Relaxed surfaces of LiLa4Te5 (I4)

Miller indices refer to the conventional cell with roughly a = 10.1 Å, c = 6.4 Å. A slab's termination, or an adsorbate's site, needn't be the most stable one. Unless it was free, the lattice is the bulk crystal's, which may come from another functional.

A (130) slab with Li2Te6 beyond the crystal's formula (24 La, 8 Li and 36 Te atoms), relaxed in r2SCAN+rVV10:
68
Lattice="6.4233 0 0 0 31.9898 0 0 0 25.5024" pbc="T T F"
Te 2.998 3.147 7.816
Te 6.192 6.39 7.83
Te 2.979 9.452 7.8
Te 6.113 12.687 7.82
La 2.973 25.647 7.818
Te 2.988 22.662 7.866
Te 6.187 26.053 7.897
La 2.979 6.155 8.036
La 6.194 9.594 8.029
Te 2.967 28.888 8.034
Te 6.177 31.795 8.008
La 2.959 0.084 8.062
Li 3.357 12.229 8.139
Li 0.013 28.922 8.197
Li 3.36 3.158 10.57
La 2.98 22.271 10.857
Te 2.952 12.806 10.966
La 6.165 12.831 10.959
Te 6.171 16.103 11.031
La 6.187 25.505 11.007
La 6.188 6.335 11.104
La 2.968 9.541 11.13
Te 2.974 25.571 11.07
Te 2.971 0.127 11.241
La 6.182 0.064 11.169
Te 6.196 3.197 11.186
Te 2.977 6.233 11.169
Te 6.18 9.581 11.2
La 2.959 16.015 11.175
Te 2.94 19.122 11.249
La 2.969 28.825 11.19
Te 6.18 28.793 11.197
Te 6.192 22.288 11.301
Li 6.387 19.347 11.467
Li 3.176 25.439 14.035
Te 2.98 22.498 14.201
Te 2.968 3.215 14.303
Te 6.189 6.563 14.333
Te 2.984 9.598 14.316
La 2.97 12.732 14.334
Te 6.182 12.669 14.261
Te 2.968 15.993 14.305
La 6.18 15.961 14.312
Te 6.152 25.664 14.253
La 6.171 28.771 14.327
La 6.18 3.255 14.372
La 2.977 6.461 14.398
Te 6.186 19.215 14.433
La 2.975 19.28 14.495
Te 2.959 28.683 14.471
La 2.954 31.954 14.543
Te 6.164 31.98 14.536
La 6.192 22.515 14.646
Li 0.149 9.638 14.932
Li 3.225 15.864 17.306
Li 0.145 0.567 17.363
La 6.171 12.712 17.44
La 2.983 3.202 17.474
La 6.191 6.641 17.466
Te 2.965 12.991 17.494
Te 6.179 15.897 17.468
Te 2.975 18.733 17.605
Te 6.2 22.124 17.636
Te 2.902 0.109 17.683
Te 6.191 3.343 17.702
Te 2.98 6.406 17.673
Te 6.209 9.649 17.686
La 6.184 19.139 17.684

A (130) slab with La16Te20 beyond the crystal's formula (20 La, 1 Li and 25 Te atoms), relaxed in r2SCAN+rVV10:
46
Lattice="6.4233 0 0 3.2117 15.9949 0 0 0 28.7014" pbc="T T F"
Te 2.987 3.155 7.495
Te 6.198 6.423 7.734
Te 6.199 0.02 7.841
Te 2.987 9.541 7.839
Te 6.198 12.79 7.925
La 6.199 15.925 8.035
La 6.199 3.203 8.089
La 2.987 6.338 8.078
La 6.199 9.662 8.11
La 6.199 0.002 11.128
Te 2.987 0.088 11.148
Te 6.199 3.184 11.148
La 6.198 6.362 11.08
La 2.983 9.56 11.106
Te 2.986 12.784 11.079
La 6.198 12.799 11.086
Te 2.986 6.265 11.164
Te 6.194 9.578 11.298
Te 2.989 3.194 14.278
La 6.201 3.212 14.332
Te 6.197 6.515 14.347
La 2.985 12.814 14.345
Te 6.2 0.005 14.424
La 2.985 6.38 14.356
Te 2.983 9.597 14.351
Li 6.383 9.597 14.351
Te 6.197 12.679 14.354
La 6.201 15.982 14.37
Te 6.194 9.616 17.403
Te 2.986 12.929 17.537
Te 2.987 0.014 17.553
Te 6.199 3.111 17.553
La 2.987 3.197 17.574
Te 2.986 6.41 17.622
La 6.198 6.394 17.616
La 2.983 9.634 17.595
La 6.198 12.832 17.621
La 6.199 9.532 20.592
La 2.987 12.855 20.624
La 6.199 15.99 20.612
La 6.199 3.269 20.667
Te 6.198 6.404 20.776
Te 2.987 3.179 20.86
Te 2.987 9.652 20.862
Te 6.198 12.771 20.967
Te 6.199 0.044 21.207

A (130) slab with La2Li2Te4 beyond the crystal's formula (14 La, 5 Li and 19 Te atoms), relaxed in r2SCAN+rVV10:
38
Lattice="6.4233 0 0 3.2117 15.9949 0 0 0 28.5015" pbc="T T F"
Te 6.22 0.147 7.707
Te 6.108 12.803 7.745
La 6.22 15.794 7.927
Li 3.325 13.41 8.084
La 6.171 12.73 10.939
Te 2.958 12.766 10.875
La 6.19 0.026 10.979
Te 2.978 0.108 11.011
Te 6.163 3.229 11.023
Te 2.973 6.32 10.954
Te 6.187 9.528 11.02
La 2.977 9.555 11.192
La 6.185 6.369 11.26
Li 3.308 3.475 11.411
Te 6.188 12.66 14.142
Te 2.966 3.191 14.214
Li 6.175 9.597 14.249
La 2.976 12.798 14.205
La 6.178 15.978 14.236
Te 6.177 0.008 14.287
La 6.179 3.216 14.265
La 2.976 6.396 14.296
Te 2.976 9.597 14.251
Te 6.187 6.534 14.36
Li 3.308 15.719 17.091
La 6.185 12.825 17.241
La 2.976 9.639 17.31
Te 6.19 3.091 17.49
La 2.978 3.173 17.523
Te 6.186 9.666 17.482
Te 2.973 12.874 17.547
Te 6.163 15.965 17.478
Te 2.958 6.428 17.626
La 6.17 6.464 17.563
Li 3.324 5.783 20.418
La 6.221 3.4 20.575
Te 3.009 3.052 20.795
Te 6.107 6.391 20.757

A (130) slab with La2Li2Te6 beyond the crystal's formula (14 La, 5 Li and 21 Te atoms), relaxed in r2SCAN+rVV10:
40
Lattice="6.4233 0 0 3.2117 15.9949 0 0 0 28.7014" pbc="T T F"
Te 6.206 6.537 7.908
Te 2.986 9.638 7.949
La 6.197 9.564 7.86
Te 6.144 12.756 7.921
Li 3.372 12.319 8.168
La 6.199 6.295 10.867
Te 2.973 12.83 11.045
La 6.185 12.894 10.985
Te 2.971 0.146 11.084
Te 6.172 3.146 11.124
La 2.984 9.554 11.081
Te 2.987 6.312 11.172
Te 6.195 9.591 11.155
La 6.183 0.044 11.319
Li 3.221 3.266 11.264
Te 2.967 3.191 14.207
Te 6.193 6.516 14.345
La 2.982 12.796 14.327
La 6.18 15.957 14.346
La 6.18 3.237 14.356
La 2.982 6.398 14.375
Te 2.986 9.597 14.351
Li 6.145 9.597 14.351
Te 6.193 12.678 14.356
Te 6.179 0.008 14.495
La 2.971 3.155 17.382
Li 3.221 15.928 17.437
Te 6.195 9.603 17.547
Te 2.987 12.882 17.53
Te 2.96 0.053 17.578
Te 6.183 3.053 17.618
La 2.984 9.64 17.62
La 6.185 6.3 17.716
Te 2.973 6.364 17.657
La 6.199 12.899 17.834
Li 3.372 6.875 20.534
Te 6.144 6.438 20.78
Te 2.986 9.556 20.753
La 6.197 9.63 20.841
Te 6.206 12.657 20.793

A (101) slab (12 La, 3 Li and 15 Te atoms), relaxed in r2SCAN+rVV10 with the first 13 atoms held:
30
Lattice="7.841 0 0 1.3155 7.7299 0 0 0 31.2463" pbc="T T F"
Te 4.112 7.275 12.581
Li 6.551 5.53 13.243
Te 1.282 3.898 13.629
La 3.964 2.058 14.178
Te 6.546 0.186 14.663
La 2.694 6.276 15.289
Te 5.303 4.477 15.814
La 7.91 2.675 16.345
Te 2.743 1.036 16.97
La 6.639 6.893 17.456
Te 1.481 5.054 18.004
Li 3.92 3.309 18.665
Te 6.492 1.677 19.052
Te 4.124 6.052 8.102
Li 2.007 7.654 8.535
La 6.588 4.323 9.018
Te 1.365 2.496 9.09
La 3.913 0.737 9.969
Te 7.939 6.74 10.342
La 2.732 4.89 10.859
Te 5.368 3.242 11.595
La 7.988 1.406 11.989
La 2.618 7.55 19.632
Te 5.258 5.758 20.104
La 7.879 4.046 20.801
Te 2.683 2.223 21.22
La 5.416 0.562 21.712
Te 1.388 6.494 22.479
La 3.928 4.62 22.63
Te 6.426 2.977 23.484

A (310) slab (16 La, 4 Li and 20 Te atoms), relaxed in r2SCAN+rVV10 with the first 18 atoms held:
40
Lattice="6.4233 0 0 3.2117 15.9949 0 0 0 29.9382" pbc="T T F"
La 2.988 1.901 12.379
Te 6.199 1.847 12.521
La 6.2 13.405 13.068
Te 2.987 13.547 13.122
Te 2.987 8.846 13.617
La 6.2 8.988 13.671
Te 2.987 4.551 14.218
La 6.2 4.497 14.36
Te 2.985 0 14.969
Li 6.362 0 14.969
La 2.988 11.498 15.578
Te 6.199 11.444 15.72
La 2.988 7.007 16.267
Te 6.199 7.149 16.321
Te 6.199 2.448 16.816
La 2.988 2.59 16.87
Te 2.987 14.148 17.417
La 6.2 14.094 17.559
Te 6.198 1.485 7.804
La 2.987 1.513 8.314
Te 2.959 12.768 8.612
Li 6.636 12.741 9.089
Te 2.975 4.173 9.901
La 6.187 3.796 10.067
Te 6.181 15.244 10.415
La 9.395 15.405 10.359
Te 6.198 10.82 11.029
La 2.99 11.042 11.189
Te 6.2 6.449 11.759
Li 3.365 6.21 11.978
Li 6.592 9.825 17.976
Te 2.996 9.573 18.184
La 6.205 5.06 18.546
Te 2.993 5.114 18.945
La 6.199 0.426 19.463
Te 2.987 0.827 19.553
La 2.984 12.248 19.903
Te 6.195 11.821 20.052
La 6.206 14.521 21.578
Te 2.994 14.596 22.168

A (110) slab (16 La, 4 Li and 20 Te atoms), relaxed in r2SCAN+rVV10:
40
Lattice="6.4233 0 0 0 14.3063 0 0 0 29.9463" pbc="T T F"
Te 2.935 14.2 7.822
Li 0.186 13.977 8.281
Te 2.974 4.372 9.114
Te 6.188 11.367 9.123
La 2.979 11.541 9.422
La 6.186 4.234 9.555
Te 2.983 8.51 10.489
Te 6.169 1.329 10.587
La 2.959 1.466 10.557
La 6.196 8.674 10.842
La 2.972 5.689 12.09
La 6.183 12.796 12.136
Te 6.182 5.814 12.303
Te 2.971 12.961 12.261
La 6.185 2.839 13.506
La 2.975 9.958 13.477
Te 2.973 2.741 13.574
Te 6.186 9.891 13.693
Li 3.194 0.056 14.922
Te 6.186 0.005 14.972
Te 2.974 7.148 14.975
Li 6.406 7.097 15.024
Te 2.974 11.569 16.254
La 2.973 4.314 16.44
Te 6.184 4.412 16.372
La 6.186 11.501 16.469
Te 2.971 1.339 17.643
Te 6.183 8.498 17.685
La 2.972 8.664 17.81
La 6.183 1.464 17.856
La 2.984 12.786 19.104
La 6.171 5.687 19.39
Te 2.958 5.824 19.36
Te 6.195 12.95 19.458
La 2.974 2.919 20.391
La 6.191 9.918 20.524
Te 6.185 2.781 20.832
Te 2.976 10.093 20.824
Li 3.398 7.482 21.665
Te 6.147 7.259 22.124

A (510) slab (24 La, 6 Li and 30 Te atoms), relaxed in r2SCAN+rVV10 with the first 30 atoms held:
60
Lattice="6.4233 0 0 3.2117 25.791 0 0 0 30.1633" pbc="T T F"
La 2.988 1.565 12.276
Te 6.199 1.529 12.424
Te 2.987 8.61 12.643
La 6.2 8.757 12.679
Li 3.15 15.871 13.098
Te 6.196 15.871 13.098
La 6.2 22.986 13.516
Te 2.987 23.133 13.553
Te 2.987 4.423 13.772
La 6.2 4.386 13.919
La 2.988 11.485 14.26
Te 6.199 11.448 14.408
Te 2.987 18.529 14.626
La 6.2 18.677 14.663
Te 2.985 0 15.082
Li 6.362 0 15.082
La 2.988 7.114 15.5
Te 6.199 7.262 15.537
Te 2.987 14.343 15.756
La 6.2 14.306 15.903
La 2.988 21.405 16.244
Te 6.199 21.368 16.392
Te 6.199 2.658 16.61
La 2.988 2.805 16.647
Te 2.985 9.92 17.066
Li 6.362 9.92 17.066
La 2.988 17.034 17.484
Te 6.199 17.181 17.521
Te 9.411 24.262 17.74
La 6.2 24.226 17.887
Te 6.202 0.501 7.762
La 2.991 0.648 8.341
Te 2.981 3.515 9.522
La 6.192 3.113 9.724
Te 6.2 10.443 9.795
La 2.988 10.563 10.275
Te 6.198 24.4 10.633
La 9.41 24.811 10.673
Te 6.205 5.986 11.089
Li 3.365 5.769 11.332
Te 2.983 13.421 11.486
La 6.195 13.04 11.719
Te 6.201 20.218 11.766
La 2.989 20.339 12.158
La 6.195 5.372 18.221
Te 2.981 5.629 18.353
La 2.987 12.747 18.443
Te 6.198 12.376 18.677
Li 6.579 20.014 18.824
Te 2.993 19.785 19.079
Te 2.962 1.312 19.505
La 6.175 1.156 19.586
La 6.205 15.227 19.892
Te 2.993 15.351 20.366
La 2.981 22.638 20.418
Li 3.412 3.954 20.511
Te 6.192 22.278 20.634
Te 6.158 3.99 20.997
La 6.201 25.119 21.87
Te 9.411 25.208 22.384

A (112) slab (16 La, 4 Li and 20 Te atoms), relaxed in r2SCAN+rVV10 with the first 16 atoms held:
40
Lattice="7.841 0 0 0 14.3063 0 0 0 27.8121" pbc="T T F"
Te 1.282 5.79 11.726
La 1.384 12.84 11.773
Te 2.797 1.364 12.407
La 2.694 8.619 12.361
La 3.964 4.294 12.931
Te 4.058 11.56 12.973
Te 5.303 7.153 13.529
Li 5.235 0 13.68
Te 6.546 2.746 14.09
La 6.639 10.012 14.132
La 0.069 5.687 14.703
Te 7.807 12.943 14.656
La 1.378 1.466 15.291
Te 1.481 8.517 15.336
Te 2.743 4.407 15.903
La 2.649 11.448 15.861
Te 1.507 2.958 8.196
Li 0.747 0.354 8.425
Te 2.78 12.944 8.791
La 2.863 5.67 9.129
Te 4.036 8.568 9.376
La 4.002 1.498 9.58
Te 5.481 4.388 9.972
La 5.219 11.399 10.119
Te 6.673 14.281 10.42
Li 6.179 7.451 10.872
Te 0.043 9.924 11.088
La 0.145 2.859 11.207
Te 3.995 0.004 16.48
Li 3.836 7.049 16.743
La 5.364 2.844 16.911
Te 5.25 9.896 17.002
La 6.652 12.87 17.507
Te 6.36 5.83 17.663
La 0.154 8.605 18.108
Te 0.027 1.412 18.358
La 1.093 4.35 18.5
Te 1.308 11.56 18.923
Te 2.554 6.921 19.56
La 3.637 9.757 19.58

A (213) slab (24 La, 6 Li and 30 Te atoms), relaxed in r2SCAN+rVV10 with the first 25 atoms held:
60
Lattice="7.841 0 0 1.3155 21.6585 0 0 0 29.0546" pbc="T T F"
Te 2.797 0.738 12.549
Te 1.282 5.216 12.474
Te 7.861 9.364 12.469
Te 6.618 13.806 12.509
Te 5.374 18.248 12.554
La 3.964 3.571 13.465
La 2.694 7.933 13.485
La 1.384 12.195 13.474
La 7.955 16.557 13.493
Li 6.551 20.873 13.626
Te 6.546 1.881 14.404
Te 5.303 6.323 14.444
Te 1.282 19.39 14.409
Te 4.058 10.764 14.489
Te 2.797 14.913 14.484
La 1.378 0.449 15.421
La 7.91 4.711 15.409
La 6.639 9.073 15.429
La 3.964 17.746 15.401
Li 5.235 13.39 15.561
Te 7.807 11.907 16.344
Te 6.546 16.055 16.339
Te 2.743 3.28 16.425
Te 1.481 7.429 16.419
Te 5.303 20.497 16.38
Li 0.808 0.265 8.486
Te 1.521 2.879 8.587
Te 4.145 20.14 8.559
La 4.019 1.251 9.775
La 6.641 18.692 9.824
La 2.868 5.442 9.88
Te 1.368 16.881 10.4
Te 8.033 21.349 10.441
Te 5.486 4.07 10.548
Te 4.032 8.287 10.521
Te 2.763 12.64 10.526
Li 8.478 14.273 10.504
La 2.713 19.654 11.506
La 0.159 2.396 11.566
La 5.23 10.992 11.654
La 3.927 15.409 11.671
Li 6.15 6.932 11.838
La 5.361 1.583 17.21
La 7.985 18.956 17.213
La 2.612 10.232 17.372
La 1.35 14.639 17.424
Li 3.839 5.796 17.63
Te 5.236 8.554 18.256
Te 3.963 12.96 18.31
Te 6.362 4.443 18.357
Te 2.684 17.435 18.429
Te 1.355 21.645 18.452
La 1.1 2.881 18.996
La 5.2 15.63 19.063
La 7.986 7.142 19.175
La 6.66 11.424 19.174
Te 7.699 14.243 20.269
Te 2.56 5.295 20.383
Te 1.302 9.952 20.415
La 3.651 8.096 20.815

A (213) slab (36 La, 9 Li and 45 Te atoms), relaxed in r2SCAN+rVV10 with the first 25 atoms held:
90
Lattice="7.841 0 0 1.3155 21.6585 0 0 0 34.8606" pbc="T T F"
La 1.378 0.449 15.421
La 7.91 4.711 15.409
La 6.639 9.073 15.429
La 3.964 17.746 15.401
Li 5.235 13.39 15.561
Te 7.807 11.907 16.344
Te 6.546 16.055 16.339
Te 2.743 3.28 16.425
Te 1.481 7.429 16.419
Te 5.303 20.497 16.38
La 2.649 10.262 17.336
La 7.91 18.886 17.344
La 5.324 1.59 17.364
La 1.378 14.624 17.356
Li 3.92 5.906 17.497
Te 6.492 4.423 18.28
Te 5.23 8.572 18.274
Te 3.988 13.014 18.315
Te 2.743 17.455 18.36
Te 1.481 21.604 18.355
La 1.333 2.778 19.271
La 7.904 7.141 19.291
La 6.594 11.402 19.279
La 5.324 15.764 19.299
Li 3.92 20.081 19.432
Li 0.84 0.269 8.472
Te 1.571 2.87 8.55
Te 4.204 20.172 8.557
La 4.039 1.284 9.821
La 2.888 5.393 9.924
La 6.656 18.713 9.863
Li 8.496 14.288 10.448
Te 1.383 16.906 10.374
Te 8.084 21.37 10.438
Te 4.06 8.245 10.525
Te 2.764 12.655 10.48
Te 5.56 4.075 10.563
La 2.777 19.655 11.474
La 0.276 2.413 11.56
La 5.178 10.964 11.637
La 3.896 15.41 11.694
Li 6.157 6.905 11.898
Te 7.866 9.402 12.41
Te 6.59 13.786 12.385
Te 1.261 5.261 12.526
Te 2.876 0.683 12.621
Te 5.396 18.233 12.606
La 3.975 3.59 13.441
La 1.382 12.197 13.411
La 7.992 16.537 13.438
La 2.686 7.945 13.463
Li 6.58 20.883 13.846
Te 6.567 1.886 14.383
Te 1.289 19.39 14.378
Te 5.257 6.321 14.545
Te 4.041 10.768 14.51
Te 2.788 14.894 14.529
Te 3.929 1.06 20.141
Te 2.68 5.525 20.213
Te 6.52 18.615 20.18
Te 1.406 9.954 20.323
Te 7.995 14.14 20.327
La 5.235 3.865 21.241
La 4.003 8.261 21.255
Li 2.561 12.559 21.275
La 1.33 16.998 21.268
La 7.908 21.311 21.325
Te 5.174 11.12 22.118
Te 3.939 15.339 22.145
Te 7.98 2.488 22.205
Te 6.685 6.579 22.158
Te 2.725 19.722 22.228
La 2.795 0.816 23.008
La 5.416 18.193 23.029
La 7.767 9.389 23.21
La 6.528 13.837 23.266
Li 1.184 5.003 23.471
Te 2.574 7.744 24.05
Te 1.314 12.144 24.089
Te 3.714 3.659 24.199
Te 7.894 16.615 24.267
Te 6.582 20.858 24.324
La 6.315 2.106 24.788
La 5.345 6.357 24.932
La 4.01 10.607 24.946
La 2.577 14.809 24.85
Te 5.045 13.399 26.096
Te 7.763 4.545 26.171
Te 6.472 9.135 26.25
La 1.019 7.336 26.637

A (210) slab (20 La, 5 Li and 25 Te atoms), relaxed in r2SCAN+rVV10 with the first 30 atoms held:
50
Lattice="6.4233 0 0 0 22.6202 0 0 0 29.412" pbc="T T F"
Te 6.199 11.398 12.344
La 2.988 2.248 12.411
Li 3.15 6.786 12.444
Te 6.196 6.786 12.444
Te 6.199 15.734 12.356
La 2.988 15.867 12.43
Te 6.199 2.174 12.544
La 2.988 11.324 12.477
La 2.988 20.325 12.458
Te 6.199 20.458 12.532
Te 2.987 4.612 14.606
Te 2.987 8.948 14.618
Te 2.985 0 14.706
Li 6.362 0 14.706
La 6.2 4.538 14.739
La 6.2 9.081 14.692
La 6.2 13.539 14.72
La 6.2 18.082 14.673
Te 2.987 13.672 14.794
Te 2.987 18.008 14.806
Te 6.199 2.162 16.88
La 2.988 11.296 16.935
Te 6.199 20.446 16.868
La 2.988 2.295 16.954
La 2.988 6.753 16.982
Li 3.15 15.834 16.968
Te 6.196 15.834 16.968
La 2.988 20.372 17.001
Te 6.199 6.886 17.056
Te 6.199 11.222 17.068
Te 6.194 2.461 7.801
Te 6.159 20.328 7.951
La 2.984 2.423 8.318
Li 3.412 20.229 8.42
La 6.174 0.064 10.054
Te 2.982 18.058 10.078
Te 2.962 22.518 10.094
Te 2.978 4.842 10.257
Te 2.997 13.523 10.267
La 6.196 18.26 10.253
La 6.19 4.425 10.364
Li 0.261 13.506 10.645
La 6.207 4.515 18.946
La 6.195 18.225 19.068
Te 2.983 17.754 19.153
La 6.199 22.396 19.224
Te 2.987 0.18 19.366
Te 2.994 4.564 19.388
La 2.99 20.224 21.034
Te 6.201 20.219 21.651

A (123) slab (24 La, 6 Li and 30 Te atoms), relaxed in r2SCAN+rVV10 with the first 23 atoms held:
60
Lattice="7.841 0 0 -1.3155 21.6585 0 0 0 26.923" pbc="T T F"
Te 5.374 4.659 11.362
Li 6.551 7.476 11.691
Te 0.02 10.253 11.725
La 1.384 13.249 11.935
Te 2.797 16.139 12.18
La 3.964 19.114 12.303
Te 6.618 0.368 12.509
La 0.114 3.282 12.72
Te 1.282 6.257 12.843
La 2.694 9.147 13.089
Te 4.058 12.143 13.297
Li 5.235 14.96 13.626
Te 6.546 17.736 13.661
La 0.069 20.733 13.87
Te 2.797 1.964 14.115
La 3.964 4.939 14.239
Te 5.303 7.852 14.444
La 6.639 10.766 14.655
Te -0.034 13.741 14.778
La 1.378 16.63 15.024
Te 2.743 19.627 15.232
Li 5.235 0.785 15.561
Te 6.546 3.562 15.596
Te 1.499 17.176 7.789
Te 5.375 1.286 8.176
Te 0.204 7.018 8.413
Li 0.681 14.66 8.416
La 2.855 19.993 8.377
La 6.757 4.118 8.684
Te 2.674 12.822 8.833
La 1.574 9.8 9.115
La 3.952 15.816 9.358
Te 5.444 18.753 9.354
Te 1.417 2.761 9.734
Li 7.468 0.271 9.836
La 2.615 5.785 10.132
Te 4.223 8.59 10.165
Te 6.644 14.497 10.435
La 5.197 11.626 10.494
La 0.131 17.449 10.782
Te 1.252 20.452 10.93
La 4.038 1.666 11.159
La 0.046 6.547 15.797
Te 1.508 9.435 16.033
La 2.639 12.456 16.206
Te 4.012 15.36 16.403
La 5.383 18.237 16.448
La 1.459 2.437 16.821
Te 6.382 21.285 16.796
Li 4.449 7.935 17.141
Te 2.661 5.456 17.228
Te 5.178 11.134 17.599
La 6.679 14.098 17.635
La 1.169 20.038 17.837
Te 0.082 17.059 18.062
La 5.162 4.09 18.268
Te 3.912 1.165 18.47
La -0.096 9.853 18.598
Te 6.535 6.902 18.786
Te 1.222 12.633 19.113

A (213) slab (24 La, 6 Li and 30 Te atoms), relaxed in r2SCAN+rVV10 with the first 26 atoms held:
60
Lattice="7.841 0 0 1.3155 21.6585 0 0 0 28.1153" pbc="T T F"
Li 6.551 6.699 11.691
Te 2.797 0.738 12.549
Te 1.282 5.216 12.474
Te 7.861 9.364 12.469
Te 6.618 13.806 12.509
Te 5.374 18.248 12.554
La 3.964 3.571 13.465
La 2.694 7.933 13.485
La 1.384 12.195 13.474
La 7.955 16.557 13.493
Li 6.551 20.873 13.626
Te 6.546 1.881 14.404
Te 5.303 6.323 14.444
Te 1.282 19.39 14.409
Te 4.058 10.764 14.489
Te 2.797 14.913 14.484
La 1.378 0.449 15.421
La 7.91 4.711 15.409
La 6.639 9.073 15.429
La 3.964 17.746 15.401
Li 5.235 13.39 15.561
Te 7.807 11.907 16.344
Te 6.546 16.055 16.339
Te 2.743 3.28 16.425
Te 1.481 7.429 16.419
Te 5.303 20.497 16.38
Li 0.801 0.251 8.492
Te 1.497 2.861 8.561
Te 4.15 20.143 8.557
La 4.008 1.273 9.773
La 2.806 5.432 9.841
La 6.643 18.695 9.823
La 1.716 9.83 10.002
Te 2.754 12.714 10.361
Te 1.376 16.9 10.391
Te 8.023 21.353 10.445
Te 5.484 4.088 10.529
Te 4.315 8.206 10.452
Li 8.422 14.337 10.53
La 2.716 19.658 11.503
La 0.152 2.403 11.558
La 5.203 11.047 11.659
La 3.935 15.399 11.672
La 5.344 1.57 17.198
La 7.986 18.958 17.215
La 2.673 10.242 17.349
La 1.369 14.659 17.392
Li 3.908 6.023 18.197
Te 6.398 4.401 18.344
Te 3.981 12.985 18.293
Te 5.285 8.646 18.41
Te 2.685 17.453 18.421
Te 1.35 21.656 18.442
La 1.17 2.893 19.054
La 5.202 15.66 19.065
La 8.013 7.113 19.235
La 6.691 11.473 19.229
Te 1.324 9.861 20.214
Te 7.726 14.294 20.248
Te 2.415 5.311 20.462

A (001) slab with N added as an adsorbate (12 La, 3 Li, 1 N and 15 Te atoms), relaxed in RPBE with the first 11 atoms held:
31
Lattice="10.2579 0 0 0 10.2579 0 0 0 22.4443" pbc="T T F"
Te 0 0 6.707
Te 6.148 2.109 6.716
Te 2.109 4.11 6.716
Te 8.149 6.148 6.716
Te 4.11 8.149 6.716
La 3.124 1.025 7.038
La 9.233 3.124 7.038
La 1.025 7.134 7.038
La 7.134 9.233 7.038
Li 5.129 5.129 7.259
Li 0 0 9.827
La 2.004 4.144 10.035
Te 5.13 5.128 10.036
La 8.255 6.111 10.033
La 6.088 1.996 10.068
La 4.17 8.26 10.053
Te 2.89 0.983 10.162
Te 9.237 2.941 10.239
Te 1.023 7.313 10.236
Te 7.37 9.271 10.162
Li 5.067 5.321 12.934
Te 2.345 4.04 13.241
Te 7.917 6.204 13.242
La 3.038 0.916 13.282
La 7.245 9.328 13.284
Te 6.095 2.056 13.46
Te 4.168 8.168 13.457
La 9.462 3.475 14.349
Te 0.01 10.246 14.299
La 0.785 6.741 14.378
N 10.247 5.104 15.375
